Relaxed structures from a DFT study of gaseous Rh(hfac); name: (hexafluoroacetylacetonato)rhodium

They can include metastable forms and fragments. An ion may have rearranged or come apart. Learned potentials proposed many of the starting structures.

The neutral form of Rh(hfac) (5 C, 6 F, 1 H, 2 O and 1 Rh atoms, triplet), relaxed in ωB97X-D3(BJ):
15
pbc="F F F"
Rh 1.197 2.499 1.314
F -0.947 -0.351 -2.693
C -0.463 0.86 -2.372
F -1.436 1.759 -2.589
F 0.549 1.131 -3.212
C 0.026 0.957 -0.905
O 0.472 2.098 -0.629
C -0.085 -0.191 -0.101
C 0.294 -0.303 1.248
C 0.073 -1.669 1.947
F -0.43 -2.608 1.129
F 1.237 -2.13 2.432
F -0.779 -1.523 2.975
O 0.799 0.549 2.021
H -0.508 -1.077 -0.567

The cation of Rh(hfac) (5 C, 6 F, 1 H, 2 O and 1 Rh atoms, charge +1, doublet), relaxed in ωB97X-D3(BJ):
15
pbc="F F F"
Rh 0.581 -0.606 2.75
F -1.843 2.74 0.77
C -0.656 2.505 0.21
F -0.766 2.594 -1.112
F 0.227 3.402 0.643
C -0.187 1.087 0.631
O 0.016 1.009 1.891
C -0.047 0.075 -0.318
C 0.348 -1.222 0.009
C 0.464 -2.313 -1.09
F 0.281 -1.787 -2.297
F 1.671 -2.87 -1.027
F -0.468 -3.239 -0.865
O 0.638 -1.681 1.167
H -0.257 0.307 -1.361

The anion of Rh(hfac) (5 C, 6 F, 1 H, 2 O and 1 Rh atoms, charge -1, doublet), relaxed in ωB97X-D3(BJ):
15
pbc="F F F"
Rh 1.266 -1.265 -2.324
F -3.053 -1.571 -0.41
C -2.46 -0.352 -0.539
F -2.781 0.337 0.585
F -3.12 0.265 -1.556
C -0.969 -0.462 -0.803
O -0.721 -1.084 -1.919
C -0.078 0.08 0.141
C 1.33 0.107 0.14
C 2.044 0.767 1.305
F 2.809 1.822 0.913
F 1.217 1.246 2.269
F 2.898 -0.084 1.935
O 2.168 -0.36 -0.74
H -0.548 0.552 1.003
